Relaxed crystal structures

ReOs6Ir (Pmm2), relaxed in r2SCAN:
{"group": "Pmm2", "cell": {"a": 8.657, "b": 2.737, "c": 4.757}, "sites": [["Re", "1a", 0, 0, 0.3333], ["Ir", "1b", 0, 0.5, 0.8272], ["Os", "2e", 0.2524, 0, 0.6629], ["Os", "2f", 0.2512, 0.5, 0.1616], ["Os", "1c", 0.5, 0, 0.3307], ["Os", "1d", 0.5, 0.5, 0.825]]}

Cr2IrB6 (Cmcm), relaxed in r2SCAN:
{"group": "Cmcm", "cell": {"a": 8.519, "b": 4.917, "c": 7.158}, "sites": [["Ir", "4c", 0, 0.3347, 0.25], ["Cr", "8g", 0.3337, 0.3322, 0.25], ["B", "8f", 0, 0.3227, 0.5551], ["B", "16h", 0.3299, 0.3367, 0.5461]]}

W5Ir2B14 (Cmcm), relaxed in r2SCAN:
{"group": "Cmcm", "cell": {"a": 20.581, "b": 5.047, "c": 7.58}, "sites": [["W", "4c", 0, 0.3276, 0.25], ["Ir", "8g", 0.1421, 0.3373, 0.25], ["W", "8g", 0.2865, 0.3303, 0.25], ["W", "8g", 0.4278, 0.3311, 0.25], ["B", "8f", 0, 0.3362, 0.5422], ["B", "16h", 0.1428, 0.3274, 0.5458], ["B", "16h", 0.2846, 0.3353, 0.545], ["B", "16h", 0.4295, 0.3337, 0.5438]]}

W5Ir2B14 (P21/m), relaxed in r2SCAN:
{"group": "P2_1/m", "cell": {"a": 5.077, "b": 7.58, "c": 10.545, "beta": 104.04}, "sites": [["W", "2e", 0.3361, 0.25, -0.0024], ["Ir", "2e", 0.9068, 0.25, 0.1423], ["W", "2e", 0.4784, 0.25, 0.2877], ["W", "2e", 0.0521, 0.25, 0.4299], ["Ir", "2e", 0.616, 0.25, 0.5701], ["W", "2e", 0.193, 0.25, 0.7161], ["W", "2e", 0.758, 0.25, 0.8569], ["B", "4f", 0.3352, 0.5432, 0.0022], ["B", "4f", 0.9064, 0.5446, 0.1426], ["B", "4f", 0.4787, 0.544, 0.2836], ["B", "4f", 0.0431, 0.5438, 0.4286], ["B", "4f", 0.6229, 0.5466, 0.5741], ["B", "4f", 0.1903, 0.5446, 0.7123], ["B", "4f", 0.7599, 0.5438, 0.8571]]}

W5Ir2B14 (Pmmn), relaxed in r2SCAN:
{"group": "Pmmn", "origin": 2, "cell": {"a": 4.644, "b": 20.516, "c": 4.154}, "sites": [["W", "2a", 0.25, 0.25, 0.1199], ["Ir", "4e", 0.25, 0.3911, 0.1419], ["W", "4e", 0.25, 0.5366, 0.1265], ["W", "4e", 0.25, 0.6773, 0.1206], ["B", "4f", 0.0574, 0.25, 0.6174], ["B", "8g", 0.0524, 0.3929, 0.6325], ["B", "8g", 0.0571, 0.5344, 0.6131], ["B", "8g", 0.0579, 0.6798, 0.6106]]}
